Relaxed surfaces of Sc4AgZn3 (P4/mmm)

Miller indices refer to the conventional cell with roughly a = 3.4 Å, c = 13.4 Å. A slab's termination, or an adsorbate's site, needn't be the most stable one. Unless it was free, the lattice is the bulk crystal's, which may come from another functional.

A (001) slab (1 Ag, 4 Sc and 3 Zn atoms), relaxed in r2SCAN with the first 4 atoms held:
8
Lattice="3.3502 0 0 0 3.3502 0 0 0 26.5624" pbc="T T F"
Sc 0 0 10.752
Zn 1.675 1.675 12.403
Sc 0 0 14.054
Zn 1.675 1.675 15.692
Sc 0 0 7.539
Zn 1.675 1.675 9.049
Sc 0 0 17.389
Ag 1.675 1.675 19.092

A (110) slab (5 Ag, 20 Sc and 15 Zn atoms), relaxed in r2SCAN:
40
Lattice="4.7379 0 0 0 13.4184 0 0 0 24.3758" pbc="T T F"
Sc 0 1.757 7.428
Sc 0 11.661 7.428
Zn 2.369 3.431 7.507
Sc 0 5.05 7.465
Sc 0 8.369 7.465
Zn 2.369 9.987 7.507
Ag 2.369 0 7.611
Zn 2.369 6.709 7.562
Ag 0 0 9.758
Sc 2.369 1.757 9.816
Zn 0 3.406 9.8
Zn 0 6.709 9.797
Zn 0 10.012 9.8
Sc 2.369 11.661 9.816
Sc 2.369 5.052 9.853
Sc 2.369 8.366 9.853
Ag 2.369 0 12.188
Sc 0 1.756 12.188
Zn 2.369 3.403 12.188
Sc 0 5.053 12.188
Zn 2.369 6.709 12.188
Sc 0 8.365 12.188
Zn 2.369 10.015 12.188
Sc 0 11.662 12.188
Sc 2.369 5.052 14.522
Sc 2.369 8.366 14.522
Ag 0 0 14.618
Sc 2.369 1.757 14.56
Zn 0 3.406 14.576
Zn 0 6.709 14.579
Zn 0 10.012 14.576
Sc 2.369 11.661 14.56
Ag 2.369 0 16.764
Zn 2.369 6.709 16.814
Sc 0 1.757 16.947
Zn 2.369 3.431 16.869
Sc 0 5.05 16.91
Sc 0 8.369 16.91
Zn 2.369 9.987 16.869
Sc 0 11.661 16.947

A (104) slab (5 Ag, 20 Sc and 15 Zn atoms), relaxed in r2SCAN:
40
Lattice="3.3502 0 0 0 18.964 0 0 0 24.4933" pbc="T T F"
Sc 0 8.242 7.371
Sc 0 3.541 7.529
Sc 0 13.124 7.5
Zn 1.675 1.182 7.632
Zn 1.675 5.915 7.554
Ag 1.675 10.685 7.618
Zn 1.675 15.446 7.632
Sc 0 17.797 7.559
Ag 1.675 8.275 9.759
Zn 1.675 13.087 9.814
Sc 0 1.177 9.921
Zn 1.675 3.512 9.856
Sc 0 5.871 9.852
Sc 0 10.722 9.889
Sc 0 15.441 9.916
Zn 1.675 17.806 9.904
Zn 1.675 1.144 12.221
Sc 0 3.513 12.234
Ag 1.675 5.943 12.247
Sc 0 13.073 12.222
Zn 1.675 15.425 12.247
Sc 0 8.374 12.259
Zn 1.675 10.743 12.272
Sc 0 17.778 12.271
Sc 0 1.165 14.605
Sc 0 6.016 14.641
Zn 1.675 8.375 14.638
Sc 0 10.71 14.572
Zn 1.675 13.045 14.59
Sc 0 15.41 14.577
Ag 1.675 3.612 14.734
Zn 1.675 17.764 14.679
Ag 1.675 1.202 16.875
Zn 1.675 5.972 16.939
Zn 1.675 10.704 16.862
Sc 0 13.054 16.935
Zn 1.675 15.405 16.862
Sc 0 8.346 16.964
Sc 0 17.726 16.994
Sc 0 3.645 17.122

A (103) slab (8 Ag, 32 Sc and 24 Zn atoms), relaxed in r2SCAN:
64
Lattice="3.3502 0 0 0 33.5301 0 0 0 25.6257" pbc="T T F"
Zn 1.675 4.462 7.709
Sc 0 18.55 7.873
Sc 0 2.037 7.956
Zn 1.675 16.363 8.237
Zn 1.675 33.245 8.315
Sc 0 14.108 8.386
Sc 0 30.922 8.544
Ag 1.675 11.702 8.866
Sc 0 26.13 8.997
Ag 1.675 28.564 9.017
Sc 0 9.257 9.097
Zn 1.675 6.851 9.311
Zn 1.675 23.901 9.551
Sc 0 21.519 9.654
Sc 0 4.638 9.881
Zn 1.675 19.245 10.029
Zn 1.675 2.301 10.259
Sc 0 16.819 10.503
Sc 0 33.525 10.574
Zn 1.675 14.467 10.668
Zn 1.675 31.205 10.855
Sc 0 12.137 11.096
Ag 1.675 26.458 11.335
Sc 0 28.908 11.276
Ag 1.675 9.785 11.513
Sc 0 7.348 11.724
Sc 0 24.121 11.81
Zn 1.675 21.747 11.939
Zn 1.675 5.036 12.217
Sc 0 19.461 12.393
Sc 0 2.683 12.594
Zn 1.675 0.344 12.839
Zn 1.675 17.119 12.786
Sc 0 14.78 13.031
Sc 0 31.532 13.233
Zn 1.675 12.426 13.409
Zn 1.675 29.246 13.687
Sc 0 26.871 13.816
Sc 0 10.115 13.902
Ag 1.675 7.678 14.113
Sc 0 22.085 14.35
Ag 1.675 24.534 14.29
Sc 0 5.325 14.529
Zn 1.675 19.787 14.771
Zn 1.675 2.996 14.958
Sc 0 0.643 15.123
Sc 0 17.468 15.052
Zn 1.675 15.162 15.366
Zn 1.675 31.748 15.597
Sc 0 12.825 15.745
Sc 0 29.474 15.972
Zn 1.675 27.092 16.074
Zn 1.675 10.612 16.315
Sc 0 8.206 16.529
Ag 1.675 22.429 16.608
Sc 0 24.863 16.629
Ag 1.675 5.761 16.759
Sc 0 20.071 17.082
Sc 0 3.354 17.24
Zn 1.675 17.747 17.311
Zn 1.675 1.1 17.389
Sc 0 15.426 17.669
Sc 0 32.443 17.753
Zn 1.675 13.001 17.917
